Relaxed structures from a DFT study of CN adsorbed on Si-terminated tetragonal WSi2(112)

They can include metastable forms and reference structures, such as a clean host or a free molecule. Learned potentials proposed many of the starting structures, and made any amorphous part.

A slab (CNSi60W24), relaxed in rev-vdW-DF2 with the first 48 atoms held:
86
Lattice="12.8777 0 0 -3.2607 9.6582 0 0 0 25" pbc="T T F"
Si 3.079 3.092 6
Si 9.518 3.092 6
Si -0.154 6.311 6
Si 6.285 6.311 6
Si 3.051 9.531 6
Si 9.49 9.531 6
Si 5.51 2.3 6.67
Si 11.949 2.3 6.67
Si 2.276 5.519 6.67
Si 8.715 5.519 6.67
Si -0.957 8.739 6.67
Si 5.482 8.739 6.67
W 1.479 1.485 7.322
W 7.918 1.485 7.322
W 4.685 4.705 7.322
W 11.124 4.705 7.322
W 1.451 7.924 7.322
W 7.89 7.924 7.322
Si 3.887 0.671 7.973
Si 10.326 0.671 7.973
Si 0.654 3.89 7.973
Si 7.093 3.89 7.973
Si 3.86 7.109 7.973
Si 10.299 7.109 7.973
Si 3.085 3.098 8.643
Si 9.524 3.098 8.643
Si -0.148 6.317 8.643
Si 6.29 6.317 8.643
Si 3.057 9.537 8.643
Si 9.496 9.537 8.643
W 5.493 2.283 9.294
W 11.932 2.283 9.294
W 2.26 5.503 9.294
W 8.699 5.503 9.294
W -0.973 8.722 9.294
W 5.465 8.722 9.294
Si 1.462 1.468 9.946
Si 7.901 1.468 9.946
Si 4.668 4.688 9.946
Si 11.107 4.688 9.946
Si 1.435 7.907 9.946
Si 7.874 7.907 9.946
Si 3.893 0.676 10.616
Si 10.332 0.676 10.616
Si 0.66 3.896 10.616
Si 7.099 3.896 10.616
Si 3.866 7.115 10.616
Si 10.304 7.115 10.616
W 3.083 3.086 11.264
W 9.516 3.09 11.275
W -0.16 6.312 11.269
W 6.284 6.309 11.271
W 3.047 9.527 11.272
W 9.49 9.529 11.278
Si 5.5 2.3 11.877
Si 11.944 2.3 11.862
Si 2.277 5.517 11.873
Si 8.709 5.518 11.875
Si -0.964 8.736 11.874
Si 5.471 8.736 11.875
Si 1.465 1.465 12.769
Si 7.902 1.451 12.762
Si 4.668 4.67 12.77
Si 11.117 4.668 12.768
Si 1.434 7.889 12.756
Si 7.879 7.89 12.761
W 3.911 0.699 13.178
W 10.35 0.699 13.173
W 0.68 3.909 13.162
W 7.124 3.919 13.178
W 3.886 7.138 13.184
W 10.329 7.14 13.185
Si 3.079 3.047 13.885
Si 9.534 3.03 13.893
Si -0.148 6.251 13.889
Si 6.291 6.261 13.888
Si 3.054 9.482 13.89
Si 9.48 9.498 13.885
Si 5.716 2.204 14.374
Si 2.416 5.448 14.36
Si 8.933 5.411 14.368
Si 5.704 8.644 14.364
Si -0.766 8.651 14.368
Si -0.731 2.2 14.467
C 12.037 2.206 16.319
N 12.001 2.249 17.485

A slab (CNSi60W24), relaxed in rev-vdW-DF2 with the first 48 atoms held:
86
Lattice="12.8777 0 0 -3.2607 9.6582 0 0 0 25" pbc="T T F"
Si 3.079 3.092 6
Si 9.518 3.092 6
Si -0.154 6.311 6
Si 6.285 6.311 6
Si 3.051 9.531 6
Si 9.49 9.531 6
Si 5.51 2.3 6.67
Si 11.949 2.3 6.67
Si 2.276 5.519 6.67
Si 8.715 5.519 6.67
Si -0.957 8.739 6.67
Si 5.482 8.739 6.67
W 1.479 1.485 7.322
W 7.918 1.485 7.322
W 4.685 4.705 7.322
W 11.124 4.705 7.322
W 1.451 7.924 7.322
W 7.89 7.924 7.322
Si 3.887 0.671 7.973
Si 10.326 0.671 7.973
Si 0.654 3.89 7.973
Si 7.093 3.89 7.973
Si 3.86 7.109 7.973
Si 10.299 7.109 7.973
Si 3.085 3.098 8.643
Si 9.524 3.098 8.643
Si -0.148 6.317 8.643
Si 6.29 6.317 8.643
Si 3.057 9.537 8.643
Si 9.496 9.537 8.643
W 5.493 2.283 9.294
W 11.932 2.283 9.294
W 2.26 5.503 9.294
W 8.699 5.503 9.294
W -0.973 8.722 9.294
W 5.465 8.722 9.294
Si 1.462 1.468 9.946
Si 7.901 1.468 9.946
Si 4.668 4.688 9.946
Si 11.107 4.688 9.946
Si 1.435 7.907 9.946
Si 7.874 7.907 9.946
Si 3.893 0.676 10.616
Si 10.332 0.676 10.616
Si 0.66 3.896 10.616
Si 7.099 3.896 10.616
Si 3.866 7.115 10.616
Si 10.304 7.115 10.616
W 3.074 3.085 11.275
W 9.514 3.101 11.289
W -0.171 6.313 11.301
W 6.283 6.305 11.273
W 3.044 9.523 11.275
W 9.496 9.508 11.286
Si 5.499 2.295 11.868
Si 11.951 2.293 11.888
Si 2.269 5.515 11.887
Si 8.699 5.531 11.876
Si 5.483 8.733 11.884
Si -0.963 8.751 11.885
Si 7.899 1.441 12.743
Si 11.118 4.668 12.737
Si 1.467 7.899 12.715
Si 1.481 1.452 12.755
Si 4.665 4.671 12.75
Si 7.866 7.877 12.788
W 3.936 0.72 13.177
W 10.362 0.698 13.176
W 0.688 3.919 13.184
W 7.096 3.918 13.171
W 3.891 7.147 13.183
W 10.329 7.15 13.291
Si 3.086 3.035 13.896
Si 9.554 2.974 13.884
Si -0.125 6.234 13.908
Si 6.281 6.271 13.89
Si 3.071 9.488 13.897
Si 9.51 9.513 13.876
Si -0.667 2.178 14.411
Si 5.74 2.199 14.365
Si 8.874 5.14 14.421
Si 2.564 5.382 14.396
Si -0.543 8.595 14.383
Si 5.695 8.656 14.402
C 9.859 6.636 15.209
N 9.314 5.93 16.061

A slab (CNSi60W24), relaxed in rev-vdW-DF2 with the first 48 atoms held:
86
Lattice="12.8777 0 0 -3.2607 9.6582 0 0 0 25" pbc="T T F"
Si 3.079 3.092 6
Si 9.518 3.092 6
Si -0.154 6.311 6
Si 6.285 6.311 6
Si 3.051 9.531 6
Si 9.49 9.531 6
Si 5.51 2.3 6.67
Si 11.949 2.3 6.67
Si 2.276 5.519 6.67
Si 8.715 5.519 6.67
Si -0.957 8.739 6.67
Si 5.482 8.739 6.67
W 1.479 1.485 7.322
W 7.918 1.485 7.322
W 4.685 4.705 7.322
W 11.124 4.705 7.322
W 1.451 7.924 7.322
W 7.89 7.924 7.322
Si 3.887 0.671 7.973
Si 10.326 0.671 7.973
Si 0.654 3.89 7.973
Si 7.093 3.89 7.973
Si 3.86 7.109 7.973
Si 10.299 7.109 7.973
Si 3.085 3.098 8.643
Si 9.524 3.098 8.643
Si -0.148 6.317 8.643
Si 6.29 6.317 8.643
Si 3.057 9.537 8.643
Si 9.496 9.537 8.643
W 5.493 2.283 9.294
W 11.932 2.283 9.294
W 2.26 5.503 9.294
W 8.699 5.503 9.294
W -0.973 8.722 9.294
W 5.465 8.722 9.294
Si 1.462 1.468 9.946
Si 7.901 1.468 9.946
Si 4.668 4.688 9.946
Si 11.107 4.688 9.946
Si 1.435 7.907 9.946
Si 7.874 7.907 9.946
Si 3.893 0.676 10.616
Si 10.332 0.676 10.616
Si 0.66 3.896 10.616
Si 7.099 3.896 10.616
Si 3.866 7.115 10.616
Si 10.304 7.115 10.616
W 3.078 3.09 11.276
W 9.514 3.089 11.272
W -0.157 6.309 11.274
W 6.289 6.305 11.265
W 3.045 9.532 11.269
W 9.49 9.528 11.272
Si 5.502 2.298 11.874
Si 11.938 2.298 11.875
Si 2.273 5.52 11.858
Si 8.706 5.519 11.877
Si -0.963 8.738 11.875
Si 5.483 8.738 11.873
Si 1.467 1.453 12.758
Si 7.901 1.454 12.754
Si 4.669 4.683 12.774
Si 11.108 4.672 12.758
Si 1.444 7.889 12.767
Si 7.873 7.892 12.767
W 3.917 0.702 13.184
W 10.354 0.701 13.183
W 0.68 3.922 13.174
W 7.118 3.919 13.177
W 3.885 7.13 13.163
W 10.329 7.14 13.177
Si 9.521 3.045 13.89
Si 3.071 3.061 13.884
Si -0.141 6.253 13.89
Si 6.284 6.269 13.886
Si 3.055 9.477 13.888
Si 9.496 9.481 13.889
Si -0.706 2.207 14.364
Si 5.689 2.224 14.369
Si 8.92 5.426 14.373
Si -0.735 8.63 14.369
Si 5.619 8.673 14.36
Si 2.472 5.433 14.464
N 2.388 5.448 16.224
C 2.389 5.534 17.405

A slab (CNSi60W24), relaxed in rev-vdW-DF2 with the first 48 atoms held:
86
Lattice="12.8777 0 0 -3.2607 9.6582 0 0 0 25" pbc="T T F"
Si 3.079 3.092 6
Si 9.518 3.092 6
Si -0.154 6.311 6
Si 6.285 6.311 6
Si 3.051 9.531 6
Si 9.49 9.531 6
Si 5.51 2.3 6.67
Si 11.949 2.3 6.67
Si 2.276 5.519 6.67
Si 8.715 5.519 6.67
Si -0.957 8.739 6.67
Si 5.482 8.739 6.67
W 1.479 1.485 7.322
W 7.918 1.485 7.322
W 4.685 4.705 7.322
W 11.124 4.705 7.322
W 1.451 7.924 7.322
W 7.89 7.924 7.322
Si 3.887 0.671 7.973
Si 10.326 0.671 7.973
Si 0.654 3.89 7.973
Si 7.093 3.89 7.973
Si 3.86 7.109 7.973
Si 10.299 7.109 7.973
Si 3.085 3.098 8.643
Si 9.524 3.098 8.643
Si -0.148 6.317 8.643
Si 6.29 6.317 8.643
Si 3.057 9.537 8.643
Si 9.496 9.537 8.643
W 5.493 2.283 9.294
W 11.932 2.283 9.294
W 2.26 5.503 9.294
W 8.699 5.503 9.294
W -0.973 8.722 9.294
W 5.465 8.722 9.294
Si 1.462 1.468 9.946
Si 7.901 1.468 9.946
Si 4.668 4.688 9.946
Si 11.107 4.688 9.946
Si 1.435 7.907 9.946
Si 7.874 7.907 9.946
Si 3.893 0.676 10.616
Si 10.332 0.676 10.616
Si 0.66 3.896 10.616
Si 7.099 3.896 10.616
Si 3.866 7.115 10.616
Si 10.304 7.115 10.616
W 3.082 3.088 11.267
W 9.517 3.092 11.274
W -0.16 6.316 11.264
W 6.282 6.308 11.27
W 3.05 9.53 11.271
W 9.488 9.529 11.273
Si 5.506 2.295 11.877
Si 11.95 2.299 11.856
Si 2.276 5.521 11.873
Si 8.715 5.514 11.876
Si -0.959 8.733 11.874
Si 5.48 8.73 11.875
Si 1.447 1.472 12.781
Si 7.89 1.468 12.766
Si 4.659 4.686 12.762
Si 11.104 4.687 12.781
Si 1.423 7.905 12.768
Si 7.862 7.905 12.771
W 3.914 0.699 13.178
W 10.357 0.697 13.172
W 0.677 3.915 13.164
W 7.126 3.917 13.177
W 3.89 7.137 13.184
W 10.329 7.136 13.179
Si 3.042 3.088 13.884
Si 9.504 3.08 13.881
Si -0.179 6.307 13.882
Si 6.26 6.314 13.885
Si 3.022 9.531 13.887
Si 9.454 9.542 13.887
Si 5.486 2.425 14.381
Si 2.254 5.608 14.365
Si 8.687 5.643 14.377
Si -0.993 8.866 14.374
Si 5.457 8.886 14.37
Si 11.913 2.434 14.462
N 11.908 2.377 16.222
C 11.98 2.389 17.405
